Relaxed structures: P4/mmm TiAl(001) on P-3m1 Ge2As2Te5(0001)

9 cells of TiAl(001) on 5 of Ge2As2Te5(0001), with [110] along [11-20]; the film is strained by +3.6% and −0.3% in the plane and −1.7% along its normal. The learned potential PET-MAD placed the film on the substrate, for up to three pairs of terminations. DFT then relaxed up to 6 Å on each side of the interface, with the rest of the substrate held and the rest of the film rigid, and the same atoms of each slab alone.

The interface (27 Al, 20 As, 20 Ge, 50 Te and 27 Ti atoms), relaxed in r2SCAN+rVV10:
144
Lattice="4.111 0 0 -2.0555 17.8012 0 0 0 57.6" pbc="T T F"
Te 2.057 1.187 7.239
Te 0.001 4.747 7.239
Te 2.057 8.308 7.239
Te 0.001 11.868 7.239
Te 2.057 15.428 7.239
As 0.001 0.002 8.803
As 2.056 3.562 8.803
As 0.001 7.122 8.803
As 2.056 10.682 8.803
As 0.001 14.243 8.803
Te 0.004 2.375 10.629
Te 2.06 5.935 10.629
Te 0.004 9.495 10.629
Te 2.06 13.056 10.629
Te 0.004 16.616 10.629
Ge 2.055 1.187 12.327
Ge 0 4.747 12.327
Ge 2.056 8.307 12.327
Ge 0 11.867 12.327
Ge 2.055 15.428 12.327
Te 0 0 14.101
Te 2.056 3.56 14.101
Te 0 7.12 14.101
Te 2.055 10.681 14.101
Te 0 14.241 14.101
Ge 0 2.374 15.874
Ge 2.055 5.934 15.874
Ge 0 9.494 15.874
Ge 2.056 13.054 15.874
Ge 0 16.614 15.874
Te 2.055 1.187 17.576
Te 0 4.747 17.576
Te 2.056 8.307 17.576
Te 0 11.867 17.576
Te 2.055 15.428 17.576
As 0 0 19.442
As 2.056 3.56 19.442
As 0 7.12 19.442
As 2.055 10.681 19.442
As 0 14.241 19.442
Te 0 2.374 20.976
Te 2.055 5.934 20.976
Te 0 9.494 20.976
Te 2.056 13.054 20.976
Te 0 16.614 20.976
Te 2.055 1.187 24.111
Te 0 4.747 24.111
Te 2.056 8.307 24.111
Te 0 11.867 24.111
Te 2.055 15.428 24.111
As 0 0 25.645
As 2.056 3.56 25.645
As 0 7.12 25.645
As 2.055 10.681 25.645
As 0 14.241 25.645
Te 0 2.374 27.511
Te 2.055 5.934 27.511
Te 0 9.494 27.511
Te 2.056 13.054 27.511
Te 0 16.614 27.511
Ge 2.055 1.187 29.213
Ge 0 4.747 29.213
Ge 2.056 8.307 29.213
Ge 0 11.867 29.213
Ge 2.055 15.428 29.213
Te 0 0 30.986
Te 2.056 3.56 30.986
Te 0 7.12 30.986
Te 2.055 10.681 30.986
Te 0 14.241 30.986
Ge 0 2.374 32.76
Ge 2.055 5.934 32.76
Ge 0 9.494 32.76
Ge 2.056 13.054 32.76
Ge 0 16.614 32.76
Te 2.11 15.393 34.395
Te 2.12 1.165 34.457
Te 0.06 4.746 34.464
Te 0.028 11.91 34.474
Te 2.101 8.323 34.591
As -0.08 6.948 35.952
As 0.867 13.749 36.268
As 3.796 0.673 36.433
As 2.909 2.843 36.536
As 2.032 11.699 36.606
Te 1.503 5.837 38.628
Te -0.558 8.711 38.639
Te -0.598 16.152 38.796
Te 1.392 2.217 38.928
Te -0.685 12.291 38.942
Ti -0.571 6.311 40.547
Ti 1.476 8.196 40.538
Ti 1.447 0.264 40.836
Ti 1.449 4.254 40.774
Ti -0.605 10.262 40.792
Ti -0.628 14.254 40.841
Ti 1.447 16.152 40.78
Ti 3.473 2.269 40.857
Ti 1.433 12.248 40.864
Al 3.512 4.346 42.648
Al 1.467 6.302 42.629
Al -0.589 8.204 42.63
Al 3.507 0.311 42.735
Al 1.442 2.306 42.73
Al 1.457 10.158 42.652
Al -0.612 12.206 42.734
Al 1.443 14.201 42.739
Al -0.607 16.157 42.765
Ti 1.457 4.326 44.641
Ti -0.597 10.181 44.639
Ti 1.454 0.336 44.687
Ti 3.509 2.337 44.655
Ti -0.595 6.279 44.671
Ti 1.461 8.227 44.677
Ti 1.453 12.171 44.652
Ti -0.603 14.174 44.688
Ti 1.453 16.155 44.711
Al 3.512 0.331 46.665
Al 1.456 2.309 46.665
Al 3.512 4.287 46.665
Al 1.456 6.265 46.665
Al -0.599 8.243 46.665
Al 1.456 10.221 46.665
Al -0.599 12.198 46.665
Al 1.456 14.176 46.665
Al -0.599 16.154 46.665
Ti 1.457 0.33 48.661
Ti 3.513 2.308 48.661
Ti 1.457 4.286 48.661
Ti -0.599 6.263 48.661
Ti 1.457 8.241 48.661
Ti -0.599 10.219 48.661
Ti 1.457 12.197 48.661
Ti -0.599 14.175 48.661
Ti 1.457 16.153 48.661
Al 3.513 0.33 50.533
Al 1.458 2.308 50.533
Al 3.513 4.286 50.533
Al 1.458 6.264 50.533
Al -0.598 8.242 50.533
Al 1.458 10.22 50.533
Al -0.598 12.198 50.533
Al 1.458 14.176 50.533
Al -0.598 16.154 50.533

The strained slab of P4/mmm TiAl(001) alone (27 Al and 27 Ti atoms), relaxed in r2SCAN+rVV10:
54
Lattice="4.111 0 0 -2.0555 17.8012 0 0 0 23.04" pbc="T T F"
Ti 1.606 0.297 6.612
Ti 3.657 2.275 6.612
Ti 1.602 4.253 6.613
Ti -0.45 6.23 6.613
Ti 1.604 8.208 6.612
Ti -0.451 10.186 6.613
Ti 1.607 12.164 6.613
Ti -0.45 14.142 6.613
Ti 1.606 16.12 6.613
Al 3.66 0.297 8.509
Al 1.603 2.275 8.509
Al -0.452 4.253 8.509
Al 1.605 6.231 8.509
Al -0.451 8.209 8.509
Al 1.605 10.186 8.509
Al -0.45 12.165 8.509
Al 1.605 14.143 8.509
Al -0.45 16.121 8.509
Ti 1.605 0.297 10.519
Ti 3.66 2.275 10.519
Ti 1.604 4.252 10.519
Ti -0.451 6.231 10.519
Ti 1.605 8.208 10.52
Ti -0.45 10.186 10.519
Ti 1.605 12.164 10.519
Ti -0.45 14.142 10.519
Ti 1.605 16.12 10.519
Al 3.66 0.297 12.502
Al 1.605 2.275 12.502
Al -0.451 4.253 12.502
Al 1.605 6.231 12.502
Al -0.451 8.209 12.502
Al 1.605 10.187 12.502
Al -0.451 12.164 12.502
Al 1.605 14.142 12.502
Al -0.451 16.12 12.502
Ti 1.605 0.296 14.498
Ti 3.661 2.273 14.498
Ti 1.606 4.252 14.498
Ti -0.45 6.229 14.498
Ti 1.606 8.207 14.498
Ti -0.45 10.185 14.498
Ti 1.605 12.163 14.498
Ti -0.45 14.141 14.498
Ti 1.605 16.119 14.498
Al 3.662 0.296 16.37
Al 1.606 2.274 16.37
Al -0.449 4.252 16.37
Al 1.606 6.23 16.37
Al -0.45 8.208 16.37
Al 1.606 10.186 16.37
Al -0.449 12.164 16.37
Al 1.606 14.142 16.37
Al -0.45 16.119 16.37
